Relaxed crystal structures

Bi2ZnF8 (C2/m), relaxed in r2SCAN:
{"group": "C2/m", "cell": {"a": 9.82, "b": 7.3, "c": 4.715, "beta": 109.97}, "sites": [["Bi", "4i", 0.3223, 0, 0.6485], ["Zn", "2a", 0, 0, 0], ["F", "4i", 0.1286, 0, 0.7572], ["F", "4i", 0.4106, 0, 0.1604], ["F", "8j", 0.1422, 0.1886, 0.2618]]}

Pb5Zn2F14 (Cmce), relaxed in r2SCAN:
{"group": "Cmce", "cell": {"a": 37.988, "b": 5.595, "c": 5.595}, "sites": [["Pb", "4a", 0, 0, 0], ["Pb", "8d", 0.4186, 0, 0], ["Pb", "8d", 0.2897, 0, 0], ["Zn", "8d", 0.1458, 0, 0], ["F", "8d", 0.0939, 0, 0], ["F", "8d", 0.1978, 0, 0], ["F", "16g", 0.1458, 0.3146, 0.1854], ["F", "16g", 0.041, 0.247, 0.253], ["F", "8e", 0.25, 0.2482, 0.25]]}

PbZnF4 (I41/a), relaxed in r2SCAN:
{"group": "I4_1/a", "origin": 2, "cell": {"a": 5.508, "c": 11.806}, "sites": [["Zn", "4a", 0, 0.25, 0.125], ["Pb", "4b", 0, 0.25, 0.625], ["F", "16f", 0.1652, 0.0032, 0.2104]]}

Pb2ZnF6 (P42/ncm), relaxed in r2SCAN:
{"group": "P4_2/ncm", "origin": 2, "cell": {"a": 5.644, "c": 15.943}, "sites": [["Zn", "4d", 0, 0, 0], ["Pb", "8i", 0.0101, 0.0101, 0.3444], ["F", "8i", -0.0542, -0.0542, 0.1219], ["F", "4e", 0.25, 0.25, 0.0338], ["F", "4a", 0.75, 0.25, 0], ["F", "4b", 0.75, 0.25, 0.75], ["F", "4e", 0.25, 0.25, 0.2421]]}

Pb8Zn3F22 (P-1), relaxed in r2SCAN:
{"group": "P-1", "cell": {"a": 5.682, "b": 5.687, "c": 30.034, "alpha": 89.98, "beta": 95.38, "gamma": 89.93}, "sites": [["Zn", "1a", 0, 0, 0], ["Zn", "1e", 0.5, 0.5, 0], ["Zn", "2i", 0.6325, -0.0014, 0.2639], ["Zn", "2i", 0.1308, 0.5003, 0.2639], ["Pb", "2i", 0.0321, 0.508, 0.0827], ["Pb", "2i", 0.5557, 0.984, 0.0813], ["Pb", "2i", 0.099, 0.0076, 0.1808], ["Pb", "2i", 0.5758, 0.4838, 0.1825], ["Pb", "2i", 0.1698, 0.9952, 0.347], ["Pb", "2i", 0.687, 0.5139, 0.3454], ["Pb", "2i", 0.7219, 0.0031, 0.4482], ["Pb", "2i", 0.2257, 0.4962, 0.4483], ["F", "2i", 0.215, 0.2919, 0.0146], ["F", "2i", 0.2965, 0.7969, -0.0003], ["F", "2i", 0.9848, 0.948, 0.0646], ["F", "2i", 0.5833, 0.549, 0.0644], ["F", "2i", 0.3147, 0.748, 0.132], ["F", "2i", 0.8166, 0.2485, 0.1318], ["F", "2i", 0.3176, 0.2524, 0.1272], ["F", "2i", 0.8137, 0.7523, 0.1364], ["F", "2i", 0.546, 0.0506, 0.1996], ["F", "2i", 0.1487, 0.4456, 0.1994], ["F", "2i", 0.3499, 0.2101, 0.2797], ["F", "2i", 0.9131, 0.789, 0.2478], ["F", "2i", 0.426, 0.7043, 0.2636], ["F", "2i", 0.8366, 0.2942, 0.2643], ["F", "2i", 0.7187, 0.9448, 0.3281], ["F", "2i", 0.1099, 0.556, 0.3281], ["F", "2i", 0.4473, 0.2496, 0.3952], ["F", "2i", 0.942, 0.7414, 0.4012], ["F", "2i", 0.4446, 0.7524, 0.3962], ["F", "2i", 0.9501, 0.2469, 0.3954], ["F", "2i", 0.5007, 0.2498, 0.5021], ["F", "2i", -0.0001, 0.2499, 0.5003]]}

Pb8Zn3F22 (P1), relaxed in r2SCAN:
{"group": "P1", "cell": {"a": 5.679, "b": 5.674, "c": 30.162, "alpha": 89.96, "beta": 95.34, "gamma": 90.06}, "sites": [["Zn", "1a", 0, 0, 0], ["Zn", "1a", 0.4986, 0.4982, 0], ["Zn", "1a", 0.6313, -0.0024, 0.2634], ["Zn", "1a", 0.1298, 0.4991, 0.2634], ["Zn", "1a", 0.8154, 0, 0.6318], ["Zn", "1a", 0.3156, 0.5003, 0.6318], ["Pb", "1a", 0.0319, 0.5065, 0.0828], ["Pb", "1a", 0.5545, 0.9832, 0.0812], ["Pb", "1a", 0.0979, 0.0062, 0.1806], ["Pb", "1a", 0.5753, 0.4829, 0.1822], ["Pb", "1a", 0.1689, 0.9953, 0.3466], ["Pb", "1a", 0.6856, 0.5128, 0.3447], ["Pb", "1a", 0.7228, -0.0008, 0.4475], ["Pb", "1a", 0.2229, 0.4991, 0.4475], ["Pb", "1a", 0.2766, 0.0028, 0.5483], ["Pb", "1a", 0.7605, 0.4856, 0.5504], ["Pb", "1a", 0.3514, 0.9975, 0.7151], ["Pb", "1a", 0.8704, 0.5136, 0.7132], ["Pb", "1a", 0.9021, 0, 0.816], ["Pb", "1a", 0.4129, 0.5002, 0.816], ["Pb", "1a", 0.9636, 0.4968, 0.917], ["Pb", "1a", 0.4441, 0.0133, 0.9186], ["F", "1a", 0.2173, 0.2889, 0.016], ["F", "1a", 0.7813, 0.7094, 0.9842], ["F", "1a", 0.2945, 0.794, 0], ["F", "1a", 0.7039, 0.2031, -0.0002], ["F", "1a", 0.9816, 0.946, 0.0643], ["F", "1a", 0.5852, 0.5487, 0.064], ["F", "1a", 0.0222, 0.0555, 0.936], ["F", "1a", 0.4111, 0.4457, 0.936], ["F", "1a", 0.3141, 0.7473, 0.1317], ["F", "1a", 0.8157, 0.2472, 0.1317], ["F", "1a", 0.3172, 0.2513, 0.1272], ["F", "1a", 0.8127, 0.7512, 0.1362], ["F", "1a", 0.5452, 0.0479, 0.1993], ["F", "1a", 0.1475, 0.4459, 0.1991], ["F", "1a", 0.3471, 0.2074, 0.2789], ["F", "1a", 0.9135, 0.7892, 0.2476], ["F", "1a", 0.4269, 0.7013, 0.2635], ["F", "1a", 0.834, 0.2946, 0.2635], ["F", "1a", 0.7169, 0.9453, 0.3274], ["F", "1a", 0.1091, 0.553, 0.3274], ["F", "1a", 0.4457, 0.248, 0.3951], ["F", "1a", 0.941, 0.7413, 0.3992], ["F", "1a", 0.4439, 0.7509, 0.3955], ["F", "1a", 0.9488, 0.246, 0.3955], ["F", "1a", 0.5049, 0.2572, 0.4957], ["F", "1a", 0, 0.7503, 0.4997], ["F", "1a", 0.4972, 0.752, 0.4995], ["F", "1a", 0.0015, 0.2477, 0.4996], ["F", "1a", 0.7264, 0.0545, 0.568], ["F", "1a", 0.3389, 0.4435, 0.568], ["F", "1a", 0.536, 0.2121, 0.6488], ["F", "1a", 0.0958, 0.7887, 0.6149], ["F", "1a", 0.6106, 0.7052, 0.632], ["F", "1a", 0.0211, 0.2946, 0.6316], ["F", "1a", 0.9056, 0.9453, 0.6956], ["F", "1a", 0.2915, 0.5578, 0.6957], ["F", "1a", 0.6306, 0.2503, 0.7637], ["F", "1a", 0.1264, 0.7431, 0.769], ["F", "1a", 0.629, 0.7522, 0.7626], ["F", "1a", 0.133, 0.2486, 0.7641], ["F", "1a", 0.6845, 0.75, 0.8685], ["F", "1a", 0.1887, 0.2427, 0.863], ["F", "1a", 0.1818, 0.7479, 0.8679], ["F", "1a", 0.6864, 0.2522, 0.8693]]}

Pb5Zn2F14 (P-1), relaxed in r2SCAN:
{"group": "P-1", "cell": {"a": 5.802, "b": 5.777, "c": 19.018, "alpha": 90.21, "beta": 99.06, "gamma": 90.08}, "sites": [["Zn", "2i", 0.3055, 0.249, 0.1116], ["Zn", "2i", 0.8106, 0.7531, 0.1118], ["Pb", "2i", 0.7392, 0.2591, -0.0003], ["Pb", "2i", 0.3897, 0.7486, 0.2821], ["Pb", "2i", 0.8932, 0.2419, 0.2559], ["Pb", "2i", 0.4615, 0.249, 0.4266], ["Pb", "2i", 0.9391, 0.7481, 0.4184], ["F", "2i", 0.2779, 0.2723, 0.0001], ["F", "2i", 0.3251, 0.233, 0.2102], ["F", "2i", 0.8883, 0.7768, 0.2106], ["F", "2i", 0.5534, 0.5001, 0.1002], ["F", "2i", 0.0415, 0.0017, 0.0823], ["F", "2i", 0.5482, 0.0017, 0.0915], ["F", "2i", 0.0451, 0.5008, 0.0889], ["F", "2i", 0.1515, 0.0227, 0.3328], ["F", "2i", 0.6899, 0.476, 0.3261], ["F", "2i", 0.1515, 0.4751, 0.3315], ["F", "2i", 0.691, 0.0229, 0.3275], ["F", "2i", 0.4737, 0.7496, 0.4024], ["F", "2i", 0.2334, 0.002, 0.497], ["F", "2i", 0.2332, 0.4975, 0.4968]]}

Pb8Zn3F22 (P21/c), relaxed in r2SCAN:
{"group": "P2_1/a", "cell": {"a": 5.672, "b": 5.745, "c": 30.042, "beta": 95.45}, "sites": [["Zn", "2a", 0, 0, 0], ["Zn", "4e", 0.6327, -0.0051, 0.2644], ["Pb", "4e", 0.0062, 0.5091, 0.0815], ["Pb", "4e", 0.0484, 0.009, 0.1814], ["Pb", "4e", 0.1303, 1.0166, 0.343], ["Pb", "4e", 0.7347, -0.0001, 0.4486], ["F", "4e", 0.2166, 0.2893, 0.0115], ["F", "4e", 0.0516, 0.9344, 0.0642], ["F", "4e", 0.3039, 0.2543, 0.128], ["F", "4e", 0.3024, 0.7482, 0.1347], ["F", "4e", 0.6194, 0.0673, 0.1997], ["F", "4e", 0.3822, 0.2357, 0.276], ["F", "4e", 0.4032, 0.7288, 0.251], ["F", "4e", 0.6931, 0.9247, 0.3292], ["F", "4e", 0.4302, 0.2188, 0.3896], ["F", "4e", 0.5645, 0.6644, 0.4093], ["F", "4e", 0.5094, 0.2484, 0.502]]}

Pb8Zn3F22 (Pc), relaxed in r2SCAN:
{"group": "Pa", "cell": {"a": 5.68, "b": 5.756, "c": 30.025, "beta": 95.41}, "sites": [["Zn", "2a", 0, 0.7504, 0], ["Zn", "2a", 0.6346, 0.7446, 0.2643], ["Zn", "2a", 0.3684, 0.7551, 0.735], ["Pb", "2a", 0.0012, 0.258, 0.0812], ["Pb", "2a", 0.9163, 0.2413, 0.9174], ["Pb", "2a", 0.0488, 0.7588, 0.1812], ["Pb", "2a", 0.8657, 0.7414, 0.8175], ["Pb", "2a", 0.1321, 0.7668, 0.3426], ["Pb", "2a", 0.7881, 0.7331, 0.6563], ["Pb", "2a", 0.7369, 0.7494, 0.4479], ["Pb", "2a", 0.2877, 0.7507, 0.5507], ["F", "2a", 0.2396, 0.0238, 0.0125], ["F", "2a", 0.2852, 0.5328, 0.9889], ["F", "2a", 0.0568, 0.6826, 0.0643], ["F", "2a", 0.9878, 0.8141, 0.9354], ["F", "2a", 0.3049, 0.0043, 0.1279], ["F", "2a", 0.1763, 0.4962, 0.8713], ["F", "2a", 0.3069, 0.5007, 0.1348], ["F", "2a", 0.1722, -0.0041, 0.8641], ["F", "2a", 0.6228, 0.8174, 0.1998], ["F", "2a", 0.4223, 0.6825, 0.7996], ["F", "2a", 0.3853, 0.9861, 0.2762], ["F", "2a", 0.1092, 0.512, 0.7236], ["F", "2a", 0.405, 0.4793, 0.2512], ["F", "2a", 0.1489, 0.0172, 0.7487], ["F", "2a", 0.6955, 0.6745, 0.3292], ["F", "2a", 0.365, 0.8256, 0.6703], ["F", "2a", 0.4319, 0.9686, 0.3892], ["F", "2a", 0.0418, 0.5313, 0.61], ["F", "2a", 0.5664, 0.4121, 0.4092], ["F", "2a", 0.1554, 0.0872, 0.5901], ["F", "2a", 0.4988, 1.0071, 0.5018], ["F", "2a", -0.0033, 0.4929, 0.4974]]}
